Relaxed structures: Imm2 Cu2GeTe3(121) on P63/mmc Na3Sb(10-10)

2 cells of Cu2GeTe3(121) on 2 of Na3Sb(10-10), with [3-1-1] along [0001]; the film is strained by −0.4% and −4.1% in the plane and +1.8% along its normal. The learned potential PET-MAD placed the film on the substrate, for up to three pairs of terminations. DFT then relaxed up to 6 Å on each side of the interface, with the rest of the substrate held and the rest of the film rigid, and the same atoms of each slab alone.

The interface (16 Cu, 8 Ge, 60 Na, 20 Sb and 24 Te atoms), relaxed in r2SCAN+rVV10:
128
Lattice="0 9.4272 0 -10.5962 0 0 0 0 50.4" pbc="T T F"
Na -7.945 7.079 7.631
Na -2.647 7.079 7.631
Sb -10.594 7.069 9.116
Sb -5.296 7.069 9.116
Na -5.297 0.724 9.18
Na 0.001 0.724 9.18
Na -5.3 3.985 9.183
Na -0.002 3.985 9.183
Sb -7.948 2.356 10.429
Sb -2.65 2.356 10.429
Na -7.957 5.499 10.64
Na -2.659 5.499 10.64
Na -7.947 8.635 10.647
Na -2.649 8.635 10.647
Na -5.297 2.349 12.104
Na 0.001 2.349 12.104
Na -5.298 7.059 12.158
Na 0.001 7.059 12.158
Na -7.947 0.789 13.654
Na -2.649 0.789 13.654
Na -7.947 3.924 13.654
Na -2.649 3.924 13.654
Sb -7.947 7.07 13.654
Sb -2.649 7.07 13.654
Sb -5.298 2.357 15.184
Sb 0 2.357 15.184
Na -5.298 5.503 15.184
Na 0 5.503 15.184
Na -5.298 8.638 15.184
Na 0 8.638 15.184
Na -7.947 2.357 16.713
Na -2.649 2.357 16.713
Na -7.947 7.07 16.713
Na -2.649 7.07 16.713
Na -5.298 0.789 18.242
Na 0 0.789 18.242
Na -5.298 3.924 18.242
Na 0 3.924 18.242
Sb -5.298 7.07 18.242
Sb 0 7.07 18.242
Sb -7.947 2.357 19.772
Sb -2.649 2.357 19.772
Na -7.947 5.503 19.772
Na -2.649 5.503 19.772
Na -7.947 8.638 19.772
Na -2.649 8.638 19.772
Na -5.298 2.357 21.301
Na 0 2.357 21.301
Na -5.298 7.07 21.301
Na 0 7.07 21.301
Na -7.947 0.789 22.831
Na -2.649 0.789 22.831
Na -7.947 3.924 22.831
Na -2.649 3.924 22.831
Sb -7.947 7.07 22.831
Sb -2.649 7.07 22.831
Sb -5.298 2.357 24.36
Sb 0 2.357 24.36
Na -5.298 5.503 24.36
Na 0 5.503 24.36
Na -5.298 8.638 24.36
Na 0 8.638 24.36
Na -7.99 2.797 25.716
Na -2.581 2.789 25.791
Na -8.022 7.056 25.92
Na -2.598 7.231 26
Sb -5.325 7.014 27.282
Na -10.56 0.868 27.362
Na -5.249 3.931 27.362
Na -5.152 0.603 27.553
Sb -0.006 7.059 27.725
Na -10.569 3.979 28.037
Sb -7.666 2.347 28.571
Sb -2.805 2.367 28.755
Na -8.031 8.725 28.831
Na -7.606 5.572 28.939
Na -2.938 5.649 28.964
Na -1.952 8.873 29.512
Ge -10.403 1.405 30.991
Te -8.452 3.258 31.121
Na -5.135 1.989 31.17
Te -1.731 3.344 31.2
Na -10.178 6.134 31.243
Ge -4.885 6.458 31.321
Te -7.306 7.482 31.413
Te -3.471 8.578 32.322
Cu -7.102 3.385 33.26
Cu -1.295 7.736 33.261
Te -10.205 0.142 33.373
Te -4.998 4.785 33.414
Cu -2.707 3.754 33.556
Cu -7.916 8.515 33.62
Te -0.934 5.492 34.285
Te -6.58 1.09 34.405
Ge -8.972 4.492 34.465
Ge -4.214 0.059 34.727
Te -2.475 1.986 35.347
Te -7.794 6.748 35.417
Cu -0.198 0.983 35.692
Cu -5.504 5.738 35.723
Te -9.378 2.893 36.51
Cu -1.607 6.611 36.51
Te -3.972 7.572 36.493
Cu -7.054 1.961 36.716
Te -5.656 3.914 37.465
Te -0.358 8.628 37.465
Ge -3.312 2.921 37.763
Ge -8.61 7.635 37.763
Te -6.964 0.169 38.48
Te -1.666 4.882 38.48
Cu -10.039 3.785 38.734
Cu -4.741 8.498 38.734
Te -3.295 1.003 39.529
Te -8.593 5.717 39.529
Cu -0.864 0.054 39.845
Cu -6.162 4.768 39.845
Te -9.966 2.053 40.537
Te -4.668 6.767 40.537
Ge -7.646 1.029 40.976
Ge -2.348 5.743 40.976
Cu -1.72 1.952 41.356
Cu -4.02 2.614 41.383
Cu -7.018 6.666 41.356
Cu -9.319 7.327 41.383
Te -6.385 3.126 41.819
Te -1.086 7.839 41.819
Te -2.369 3.924 42.811
Te -7.667 8.638 42.811

The slab of P63/mmc Na3Sb(10-10) alone (60 Na and 20 Sb atoms), relaxed in r2SCAN+rVV10:
80
Lattice="0 9.4272 0 -10.5962 0 0 0 0 35.84" pbc="T T F"
Na -7.945 7.079 6.552
Na -2.647 7.079 6.552
Sb -10.594 7.069 8.038
Sb -5.296 7.069 8.038
Na -5.297 0.724 8.101
Na 0.001 0.724 8.101
Na -5.3 3.985 8.104
Na -0.002 3.985 8.104
Sb -7.948 2.356 9.35
Sb -2.65 2.356 9.35
Na -7.957 5.499 9.562
Na -2.659 5.499 9.562
Na -7.947 8.635 9.568
Na -2.649 8.635 9.568
Na -5.297 2.349 11.025
Na 0.001 2.349 11.025
Na -5.298 7.059 11.079
Na 0.001 7.059 11.079
Na -7.947 0.789 12.575
Na -2.649 0.789 12.575
Na -7.947 3.924 12.575
Na -2.649 3.924 12.575
Sb -7.947 7.07 12.575
Sb -2.649 7.07 12.575
Sb -5.298 2.357 14.105
Sb 0 2.357 14.105
Na -5.298 5.503 14.105
Na 0 5.503 14.105
Na -5.298 8.638 14.105
Na 0 8.638 14.105
Na -7.947 2.357 15.634
Na -2.649 2.357 15.634
Na -7.947 7.07 15.634
Na -2.649 7.07 15.634
Na -5.298 0.789 17.164
Na 0 0.789 17.164
Na -5.298 3.924 17.164
Na 0 3.924 17.164
Sb -5.298 7.07 17.164
Sb 0 7.07 17.164
Sb -7.947 2.357 18.693
Sb -2.649 2.357 18.693
Na -7.947 5.503 18.693
Na -2.649 5.503 18.693
Na -7.947 8.638 18.693
Na -2.649 8.638 18.693
Na -5.298 2.357 20.223
Na 0 2.357 20.223
Na -5.298 7.07 20.223
Na 0 7.07 20.223
Na -7.947 0.789 21.752
Na -2.649 0.789 21.752
Na -7.947 3.924 21.752
Na -2.649 3.924 21.752
Sb -7.947 7.07 21.752
Sb -2.649 7.07 21.752
Sb -5.298 2.357 23.282
Sb 0 2.357 23.282
Na -5.298 5.503 23.282
Na 0 5.503 23.282
Na -5.298 8.638 23.282
Na 0 8.638 23.282
Na -7.946 2.354 24.789
Na -2.649 2.351 24.788
Na -7.947 7.057 24.845
Na -2.65 7.06 24.845
Na -10.588 0.788 26.303
Na -5.304 0.787 26.305
Na -5.292 3.927 26.313
Na -0.007 3.925 26.313
Sb -5.299 7.07 26.49
Sb 0 7.07 26.488
Sb -7.948 2.354 27.819
Sb -2.649 2.359 27.819
Na -7.95 5.425 27.769
Na -2.649 5.432 27.777
Na -7.945 8.709 27.769
Na -2.644 8.715 27.759
Na -5.298 2.35 29.336
Na 0 2.346 29.336

The strained slab of Imm2 Cu2GeTe3(121) alone (16 Cu, 8 Ge and 24 Te atoms), relaxed in r2SCAN+rVV10:
48
Lattice="0 9.4272 0 -10.5962 0 0 0 0 25.6" pbc="T T F"
Te -7.418 7.493 6.872
Ge -10.068 1.648 7.267
Te -2.023 2.348 7.346
Te -8.846 3.943 8.082
Te -3.364 9.005 8.102
Ge -5.473 7.199 8.378
Cu -6.708 3.116 9.003
Cu -1.33 7.902 9.028
Te -4.86 4.74 9.219
Cu -7.601 8.321 9.285
Te -9.96 9.382 9.335
Cu -2.483 3.765 9.357
Te -6.498 1.001 10.294
Te -1.243 5.758 10.286
Ge -9.462 4.747 10.507
Ge -4.073 0.159 10.589
Te -2.392 2.094 11.274
Te -7.748 6.663 11.281
Cu -0.153 0.955 11.526
Cu -5.428 5.638 11.519
Te -4.081 7.628 12.349
Te -9.363 2.905 12.371
Cu -7.027 1.972 12.566
Cu -1.745 6.696 12.579
Te -5.646 3.935 13.364
Te -0.348 8.648 13.364
Ge -3.302 2.942 13.663
Ge -8.601 7.655 13.663
Te -6.954 0.189 14.379
Te -1.656 4.903 14.379
Cu -10.029 3.805 14.633
Cu -4.731 8.519 14.633
Te -3.285 1.024 15.428
Te -8.583 5.737 15.428
Cu -0.854 0.075 15.744
Cu -6.152 4.788 15.744
Te -9.956 2.074 16.436
Te -4.658 6.787 16.436
Ge -7.636 1.05 16.875
Ge -2.338 5.763 16.875
Cu -1.71 1.973 17.256
Cu -4.011 2.634 17.282
Cu -7.008 6.686 17.256
Cu -9.309 7.348 17.282
Te -6.375 3.146 17.718
Te -1.076 7.86 17.718
Te -2.359 3.945 18.71
Te -7.657 8.658 18.71
